Relaxed structures from a DFT study of AsH3 adsorbed on α-cristobalite SiO2(101) with 4.9 single silanols per nm²

They can include metastable forms and reference structures, such as a clean host or a free molecule. Learned potentials proposed many of the starting structures, and made any amorphous part.

A slab (AsH19O64Si32), relaxed in r2SCAN+rVV10 with the first 40 atoms held:
116
Lattice="12.8567 0 0 -2.0524 12.6918 0 0 0 25" pbc="T T F"
H 7.08 2.814 5
H 3.353 5.987 5
H -0.375 9.16 5
H 8.755 12.333 5
H 1.73 0.184 5.474
H 10.859 3.357 5.474
H 7.132 6.53 5.474
H 3.405 9.703 5.474
O 5.86 1.102 6.332
O 2.133 4.275 6.332
O 11.262 7.448 6.332
O 7.535 10.621 6.332
Si 6.589 2.542 6.355
Si 2.862 5.715 6.355
Si -0.866 8.888 6.355
Si 8.264 12.061 6.355
Si 2.254 0.294 6.843
O 9.267 0.518 6.773
Si 11.383 3.467 6.843
O 5.539 3.691 6.773
Si 7.656 6.64 6.843
O 1.812 6.864 6.773
Si 3.929 9.813 6.843
O 10.941 10.037 6.773
O 0 2.816 6.898
O 9.129 5.989 6.898
O 5.402 9.162 6.898
O 1.675 12.335 6.898
Si 5.232 0.017 7.345
O 2.383 1.84 7.29
Si 1.505 3.19 7.345
O 11.512 5.013 7.29
Si 10.634 6.363 7.345
O 7.785 8.186 7.29
Si 6.907 9.536 7.345
O 4.058 11.358 7.29
O 7.806 2.577 7.414
O 4.078 5.75 7.414
O 0.351 8.923 7.414
O 9.48 12.096 7.414
Si 9.105 1.72 7.853
O 10.408 2.674 7.865
Si 5.373 4.891 7.851
O 6.68 5.842 7.865
Si 1.653 8.066 7.852
O 2.953 9.022 7.862
Si 10.78 11.238 7.854
O -0.774 12.193 7.863
O 5.264 0.661 8.822
O 1.522 3.833 8.822
O 10.661 6.976 8.837
O 6.932 10.173 8.826
O 5.134 4.319 9.341
O 8.912 1.152 9.355
O 1.474 7.499 9.353
O 10.59 10.678 9.359
O 0.058 2.176 10.236
O 5.5 8.488 10.242
O 1.741 11.686 10.216
Si 4.582 0.408 10.255
Si 0.851 3.592 10.264
O 9.164 5.362 10.28
Si 10.003 6.749 10.29
Si 6.269 9.914 10.269
O 3.562 1.611 10.588
O -0.161 4.799 10.606
O 9.009 7.984 10.604
O 5.242 11.116 10.605
Si 9.371 1.358 10.894
Si 5.636 4.499 10.868
Si 1.944 7.716 10.889
Si 11.062 10.89 10.896
O 7.105 3.858 11.029
O 10.846 0.758 11.149
O 3.415 7.106 11.142
O -0.322 10.284 11.14
O 9.477 2.919 11.297
O 5.775 6.059 11.268
O 2.062 9.284 11.263
O -1.684 12.457 11.277
O 5.737 0.413 11.39
Si 12.393 1.143 11.375
O 2.014 3.595 11.386
Si 8.623 4.291 11.368
O 11.155 6.745 11.423
Si 4.968 7.453 11.38
O 7.427 9.945 11.399
Si 1.226 10.659 11.367
Si 3.327 2.724 11.744
Si 5.006 12.243 11.745
O 8.324 0.557 11.835
O 4.602 3.715 11.837
Si -0.356 5.91 11.778
O 0.882 6.95 11.828
Si 8.757 9.093 11.755
O 10.013 10.11 11.849
O -0.26 1.846 12.838
O 8.78 4.994 12.826
O 5.208 8.139 12.84
O 1.453 11.367 12.821
H 0.65 1.861 13.168
O 2.974 1.983 13.15
H -0.566 4.233 13.231
O -0.503 5.194 13.221
H 6.114 8.09 13.177
O 8.413 8.362 13.169
H 2.352 11.311 13.173
O 4.668 11.528 13.17
H 3.292 1.08 13.267
H 8.833 7.511 13.341
H 5.026 10.646 13.319
H 9.086 4.419 13.543
H 10.018 1.003 14.267
As 9.895 2.373 14.886
H 11.177 2.24 15.671
H 9.039 1.881 16.032

A slab (AsH19O64Si32), relaxed in r2SCAN+rVV10 with the first 40 atoms held:
116
Lattice="12.8567 0 0 -2.0524 12.6918 0 0 0 25" pbc="T T F"
H 7.08 2.814 5
H 3.353 5.987 5
H -0.375 9.16 5
H 8.755 12.333 5
H 1.73 0.184 5.474
H 10.859 3.357 5.474
H 7.132 6.53 5.474
H 3.405 9.703 5.474
O 5.86 1.102 6.332
O 2.133 4.275 6.332
O 11.262 7.448 6.332
O 7.535 10.621 6.332
Si 6.589 2.542 6.355
Si 2.862 5.715 6.355
Si -0.866 8.888 6.355
Si 8.264 12.061 6.355
Si 2.254 0.294 6.843
O 9.267 0.518 6.773
Si 11.383 3.467 6.843
O 5.539 3.691 6.773
Si 7.656 6.64 6.843
O 1.812 6.864 6.773
Si 3.929 9.813 6.843
O 10.941 10.037 6.773
O 0 2.816 6.898
O 9.129 5.989 6.898
O 5.402 9.162 6.898
O 1.675 12.335 6.898
Si 5.232 0.017 7.345
O 2.383 1.84 7.29
Si 1.505 3.19 7.345
O 11.512 5.013 7.29
Si 10.634 6.363 7.345
O 7.785 8.186 7.29
Si 6.907 9.536 7.345
O 4.058 11.358 7.29
O 7.806 2.577 7.414
O 4.078 5.75 7.414
O 0.351 8.923 7.414
O 9.48 12.096 7.414
Si 9.107 1.719 7.852
O 10.408 2.676 7.863
Si 5.378 4.892 7.854
O 6.68 5.847 7.863
Si 1.65 8.066 7.853
O 2.953 9.02 7.865
Si 10.775 11.237 7.85
O -0.774 12.188 7.865
O 5.259 0.63 8.837
O 1.531 3.827 8.826
O 10.666 7.008 8.821
O 6.926 10.179 8.822
O 10.535 10.665 9.341
O 8.928 1.151 9.352
O 5.188 4.332 9.359
O 1.458 7.498 9.355
O 0.102 2.141 10.241
O 9.198 5.339 10.216
O 5.462 8.522 10.235
Si 4.603 0.402 10.292
Si 0.868 3.568 10.269
Si 9.986 6.753 10.255
Si 6.255 9.938 10.264
O 1.713 11.706 10.281
O 3.609 1.637 10.606
O -0.16 4.768 10.606
O 8.965 7.956 10.589
O 5.243 11.145 10.607
Si 9.4 1.369 10.887
Si 5.662 4.544 10.895
Si 1.918 7.703 10.894
Si 11.039 10.845 10.868
O -0.348 10.203 11.026
O 10.872 0.758 11.137
O 7.135 3.937 11.139
O 3.394 7.103 11.147
O 9.519 2.937 11.261
O 5.773 6.111 11.275
O 2.023 9.264 11.299
O -1.677 12.404 11.269
O 5.756 0.4 11.423
Si 12.424 1.106 11.379
O 2.027 3.599 11.398
Si 8.683 4.311 11.367
O 11.142 6.76 11.388
Si 4.94 7.489 11.374
O 7.418 9.94 11.386
Si 1.169 10.636 11.369
Si -0.395 5.896 11.745
Si 8.731 9.069 11.744
O 8.34 0.603 11.828
Si 3.357 2.748 11.756
O 4.613 3.764 11.848
O 0.872 6.9 11.835
O 10.006 10.06 11.837
Si 5.049 12.256 11.779
O -0.196 1.793 12.839
O 8.911 5.019 12.82
O 5.145 8.191 12.836
O 1.323 11.338 12.826
H 0.709 1.744 13.178
O 3.015 2.019 13.171
H 9.811 4.963 13.171
O -0.736 5.182 13.169
H 6.054 8.202 13.168
O 8.378 8.329 13.152
H 4.856 10.577 13.231
O 4.898 11.539 13.22
H 3.434 1.169 13.345
H -0.376 4.301 13.321
H 8.699 7.428 13.27
H 1.635 10.765 13.543
H 2.568 7.367 14.292
As 2.462 8.745 14.896
H 3.767 8.624 15.645
H 1.641 8.268 16.073

A slab (AsH19O64Si32), relaxed in r2SCAN+rVV10 with the first 40 atoms held:
116
Lattice="12.8567 0 0 -2.0524 12.6918 0 0 0 25" pbc="T T F"
H 7.08 2.814 5
H 3.353 5.987 5
H -0.375 9.16 5
H 8.755 12.333 5
H 1.73 0.184 5.474
H 10.859 3.357 5.474
H 7.132 6.53 5.474
H 3.405 9.703 5.474
O 5.86 1.102 6.332
O 2.133 4.275 6.332
O 11.262 7.448 6.332
O 7.535 10.621 6.332
Si 6.589 2.542 6.355
Si 2.862 5.715 6.355
Si -0.866 8.888 6.355
Si 8.264 12.061 6.355
Si 2.254 0.294 6.843
O 9.267 0.518 6.773
Si 11.383 3.467 6.843
O 5.539 3.691 6.773
Si 7.656 6.64 6.843
O 1.812 6.864 6.773
Si 3.929 9.813 6.843
O 10.941 10.037 6.773
O 0 2.816 6.898
O 9.129 5.989 6.898
O 5.402 9.162 6.898
O 1.675 12.335 6.898
Si 5.232 0.017 7.345
O 2.383 1.84 7.29
Si 1.505 3.19 7.345
O 11.512 5.013 7.29
Si 10.634 6.363 7.345
O 7.785 8.186 7.29
Si 6.907 9.536 7.345
O 4.058 11.358 7.29
O 7.806 2.577 7.414
O 4.078 5.75 7.414
O 0.351 8.923 7.414
O 9.48 12.096 7.414
Si 9.107 1.719 7.852
O 10.408 2.676 7.863
Si 5.378 4.892 7.855
O 6.68 5.847 7.863
Si 1.65 8.066 7.853
O 2.953 9.02 7.865
Si 10.775 11.237 7.851
O -0.774 12.188 7.865
O 5.26 0.629 8.838
O 1.531 3.827 8.826
O 10.665 7.007 8.822
O 6.924 10.178 8.823
O 10.535 10.665 9.341
O 8.928 1.152 9.352
O 5.188 4.332 9.359
O 1.457 7.5 9.356
O 0.099 2.141 10.239
O 9.194 5.34 10.215
O 5.46 8.522 10.238
Si 4.602 0.401 10.291
Si 0.867 3.567 10.268
Si 9.984 6.753 10.255
Si 6.253 9.937 10.265
O 1.712 11.705 10.28
O 3.607 1.636 10.603
O -0.161 4.768 10.603
O 8.964 7.957 10.588
O 5.242 11.145 10.608
Si 9.398 1.371 10.888
Si 5.659 4.543 10.896
Si 1.916 7.703 10.895
Si 11.037 10.845 10.869
O -0.35 10.204 11.028
O 10.87 0.76 11.141
O 7.132 3.937 11.141
O 3.391 7.104 11.149
O 9.516 2.939 11.262
O 5.769 6.11 11.277
O 2.019 9.264 11.303
O -1.68 12.405 11.27
O 5.754 0.399 11.424
Si 12.423 1.108 11.379
O 2.025 3.598 11.398
Si 8.68 4.313 11.367
O 11.139 6.757 11.389
Si 4.937 7.488 11.377
O 7.417 9.94 11.387
Si 1.167 10.637 11.37
Si -0.397 5.894 11.745
Si 8.729 9.069 11.745
O 8.337 0.605 11.828
Si 3.354 2.745 11.755
O 4.61 3.762 11.848
O 0.868 6.899 11.835
O 10.004 10.061 11.838
Si 5.047 12.256 11.779
O -0.195 1.797 12.838
O 8.909 5.021 12.82
O 5.14 8.19 12.839
O 1.321 11.344 12.826
H 0.71 1.749 13.176
O 3.01 2.013 13.168
H 9.808 4.965 13.171
O -0.736 5.176 13.167
H 6.049 8.202 13.172
O 8.377 8.328 13.151
H 4.846 10.579 13.233
O 4.899 11.541 13.222
H 3.423 1.157 13.335
H -0.384 4.29 13.311
H 8.695 7.425 13.267
H 1.632 10.774 13.545
H 2.554 7.372 14.298
As 2.462 8.753 14.898
H 3.771 8.627 15.638
H 1.644 8.288 16.082

A slab (AsH19O64Si32), relaxed in r2SCAN+rVV10 with the first 40 atoms held:
116
Lattice="12.8567 0 0 -2.0524 12.6918 0 0 0 25" pbc="T T F"
H 7.08 2.814 5
H 3.353 5.987 5
H -0.375 9.16 5
H 8.755 12.333 5
H 1.73 0.184 5.474
H 10.859 3.357 5.474
H 7.132 6.53 5.474
H 3.405 9.703 5.474
O 5.86 1.102 6.332
O 2.133 4.275 6.332
O 11.262 7.448 6.332
O 7.535 10.621 6.332
Si 6.589 2.542 6.355
Si 2.862 5.715 6.355
Si -0.866 8.888 6.355
Si 8.264 12.061 6.355
Si 2.254 0.294 6.843
O 9.267 0.518 6.773
Si 11.383 3.467 6.843
O 5.539 3.691 6.773
Si 7.656 6.64 6.843
O 1.812 6.864 6.773
Si 3.929 9.813 6.843
O 10.941 10.037 6.773
O 0 2.816 6.898
O 9.129 5.989 6.898
O 5.402 9.162 6.898
O 1.675 12.335 6.898
Si 5.232 0.017 7.345
O 2.383 1.84 7.29
Si 1.505 3.19 7.345
O 11.512 5.013 7.29
Si 10.634 6.363 7.345
O 7.785 8.186 7.29
Si 6.907 9.536 7.345
O 4.058 11.358 7.29
O 7.806 2.577 7.414
O 4.078 5.75 7.414
O 0.351 8.923 7.414
O 9.48 12.096 7.414
Si 9.105 1.718 7.853
O 10.407 2.674 7.864
Si 5.378 4.892 7.851
O 6.679 5.848 7.864
Si 1.652 8.066 7.851
O 2.953 9.022 7.863
Si 10.78 11.237 7.852
O -0.776 12.194 7.863
O 5.254 0.667 8.82
O 1.498 3.826 8.83
O 10.652 7.006 8.822
O 6.926 10.178 8.823
O 8.907 1.138 9.347
O 5.189 4.317 9.35
O 10.597 10.644 9.344
O 1.479 7.495 9.353
O 9.192 5.352 10.248
O 1.721 11.715 10.227
Si 4.572 0.432 10.257
O 0.05 2.21 10.309
Si 0.843 3.62 10.29
Si 9.974 6.77 10.262
O 5.471 8.525 10.251
Si 6.254 9.944 10.265
O 3.56 1.644 10.589
O -0.146 4.85 10.633
O 8.958 7.983 10.587
O 5.236 11.153 10.594
Si 9.386 1.348 10.881
Si 5.67 4.529 10.882
Si 1.951 7.734 10.884
Si 11.067 10.875 10.877
O 10.851 0.722 11.12
O 7.14 3.919 11.128
O -0.318 10.267 11.143
O 9.514 2.916 11.244
O 3.412 7.112 11.168
O 2.078 9.304 11.235
O -1.671 12.446 11.216
O 5.783 6.095 11.256
O 5.729 0.443 11.388
Si 12.389 1.117 11.398
O 2.03 3.643 11.393
Si 8.687 4.294 11.375
O 11.128 6.799 11.393
Si 4.965 7.479 11.388
O 7.413 9.969 11.394
Si 1.225 10.668 11.367
Si 3.339 2.761 11.742
Si 8.738 9.104 11.739
Si 5.001 12.275 11.741
O 8.323 0.579 11.832
O 4.621 3.745 11.833
Si -0.385 5.984 11.771
O 0.887 6.984 11.842
O 10.011 10.096 11.827
O 8.911 4.958 12.846
O 1.459 11.349 12.83
O 12.557 1.704 12.899
O 5.208 8.148 12.855
H 0.6 1.827 13.224
O 3.004 2.045 13.166
H 9.791 4.851 13.229
O -0.712 5.337 13.222
H 6.121 8.119 13.177
O 8.385 8.382 13.156
H 2.368 11.317 13.16
O 4.642 11.554 13.157
H 3.34 1.154 13.308
H 8.817 7.543 13.35
H 5.057 10.705 13.345
H 0.041 5.058 13.761
H 3.692 5.197 13.859
As 2.435 5.476 14.647
H 2.704 6.962 14.711
H 3.106 5.21 15.976
